Relaxed point defects in TiN3Re5 (P63mc)

Each is one defect in a periodic cell, named by the atoms that it adds and removes. Nearby atoms may have rearranged, and its site needn't be the most stable one. Unless it was free, the lattice is the bulk crystal's, which may come from another functional.

One N vacancy (N53Re90Ti18), relaxed in r2SCAN:
161
Lattice="-8.4717 0 0 4.2358 -7.3367 0 0 0 29.5917" pbc="T T T"
Ti -4.236 -5.706 0.004
Ti -1.411 -5.707 0.01
Ti 1.411 -5.707 0.01
Ti -5.648 -3.26 0.01
Ti -2.824 -3.26 0.01
Ti 0 -3.261 0.014
Ti -7.059 -0.816 0.01
Ti -4.236 -0.815 0.014
Ti -1.413 -0.816 0.01
N -2.822 -6.522 1.402
N 0 -6.524 1.414
N 2.822 -6.522 1.402
N -4.236 -4.074 1.402
N -1.411 -4.075 1.425
N 1.411 -4.075 1.425
N -5.645 -1.629 1.414
N -2.826 -1.629 1.414
N 0 -1.631 1.425
Re -4.236 -5.706 2.779
Re -1.417 -5.705 2.789
Re 1.417 -5.705 2.789
Re -5.646 -3.266 2.789
Re -2.825 -3.266 2.789
Re 0 -3.261 2.799
Re -7.063 -0.811 2.789
Re -4.236 -0.815 2.809
Re -1.408 -0.811 2.789
Re -2.862 -6.5 4.87
Re 0 -6.515 4.865
Re 2.862 -6.5 4.87
Re -4.236 -4.119 4.87
Re -1.427 -4.085 4.864
Re 1.427 -4.085 4.864
Re -5.653 -1.633 4.865
Re -2.819 -1.633 4.865
Re 0 -1.613 4.864
N -1.457 -5.716 6.347
N 1.457 -5.716 6.347
N -5.617 -3.295 6.347
N -2.855 -3.295 6.347
N 0 -3.261 6.34
N -7.074 -0.771 6.347
N -4.236 -0.815 6.339
N -1.398 -0.771 6.347
Re -2.858 -6.502 7.698
Re 0 -6.518 7.681
Re 2.858 -6.502 7.698
Re -4.236 -4.116 7.698
Re -1.426 -4.084 7.686
Re 1.426 -4.084 7.686
Re -5.651 -1.632 7.681
Re -2.82 -1.632 7.681
Re 0 -1.615 7.686
Re -4.236 -5.706 9.849
Re 0 -3.261 9.836
Re -4.236 -0.815 9.818
Re -1.415 -5.717 9.85
Re 1.415 -5.717 9.85
Re -5.637 -3.258 9.85
Re -2.834 -3.258 9.85
Re -7.052 -0.807 9.85
Re -1.419 -0.807 9.85
Re -2.822 -6.522 12.02
Re 0 -6.524 12.019
Re 2.822 -6.522 12.02
Re -4.236 -4.074 12.02
Re -1.412 -4.076 12.007
Re 1.412 -4.076 12.007
Re -5.645 -1.629 12.019
Re -2.826 -1.629 12.019
Re 0 -1.63 12.007
N 0 -3.261 13.343
N -4.236 -0.815 13.35
N -4.236 -5.706 13.366
N -1.412 -5.707 13.355
N 1.412 -5.707 13.355
N -5.647 -3.26 13.355
N -2.825 -3.26 13.355
N -7.059 -0.815 13.355
N -1.413 -0.815 13.355
Ti -2.825 -6.521 14.799
Ti 0 -6.52 14.798
Ti 2.825 -6.521 14.799
Ti -4.236 -4.077 14.799
Ti -1.412 -4.076 14.795
Ti 1.412 -4.076 14.795
Ti -5.649 -1.631 14.798
Ti -2.822 -1.631 14.798
Ti 0 -1.631 14.795
N -4.236 -5.706 16.201
N -1.412 -5.706 16.2
N 1.412 -5.706 16.2
N -5.648 -3.261 16.2
N -2.823 -3.261 16.2
N 0 -3.261 16.197
N -7.06 -0.816 16.2
N -4.236 -0.815 16.199
N -1.411 -0.816 16.2
Re -2.824 -6.521 17.579
Re 0 -6.521 17.578
Re 2.824 -6.521 17.579
Re -4.236 -4.076 17.579
Re -1.412 -4.076 17.578
Re 1.412 -4.076 17.578
Re -5.648 -1.631 17.578
Re -2.823 -1.631 17.578
Re 0 -1.631 17.578
Re -4.236 -5.706 19.656
Re -1.412 -5.706 19.657
Re 1.412 -5.706 19.657
Re -5.648 -3.261 19.657
Re -2.824 -3.261 19.657
Re 0 -3.261 19.656
Re -7.06 -0.815 19.657
Re -4.236 -0.815 19.655
Re -1.412 -0.815 19.657
N -2.824 -6.521 21.128
N 0 -6.522 21.128
N 2.824 -6.521 21.128
N -4.236 -4.076 21.128
N -1.412 -4.076 21.128
N 1.412 -4.076 21.128
N -5.648 -1.63 21.128
N -2.824 -1.63 21.128
N 0 -1.631 21.128
Re -4.236 -5.706 22.489
Re -1.412 -5.706 22.49
Re 1.412 -5.706 22.49
Re -5.648 -3.261 22.49
Re -2.824 -3.261 22.49
Re 0 -3.261 22.489
Re -7.06 -0.815 22.49
Re -4.236 -0.815 22.49
Re -1.412 -0.815 22.49
Re -2.824 -6.521 24.644
Re 0 -6.521 24.644
Re 2.824 -6.521 24.644
Re -4.236 -4.076 24.644
Re -1.411 -4.076 24.644
Re 1.411 -4.076 24.644
Re -5.648 -1.631 24.644
Re -2.823 -1.631 24.644
Re 0 -1.631 24.644
Re -4.236 -5.706 26.816
Re -1.412 -5.706 26.819
Re 1.412 -5.706 26.819
Re -5.648 -3.261 26.819
Re -2.824 -3.261 26.819
Re 0 -3.261 26.82
Re -7.06 -0.815 26.819
Re -4.236 -0.815 26.819
Re -1.412 -0.815 26.819
N -2.823 -6.522 28.154
N 0 -6.522 28.156
N 2.823 -6.522 28.154
N -4.236 -4.075 28.154
N -1.412 -4.076 28.157
N 1.412 -4.076 28.157
N -5.647 -1.63 28.156
N -2.825 -1.63 28.156
N 0 -1.63 28.157
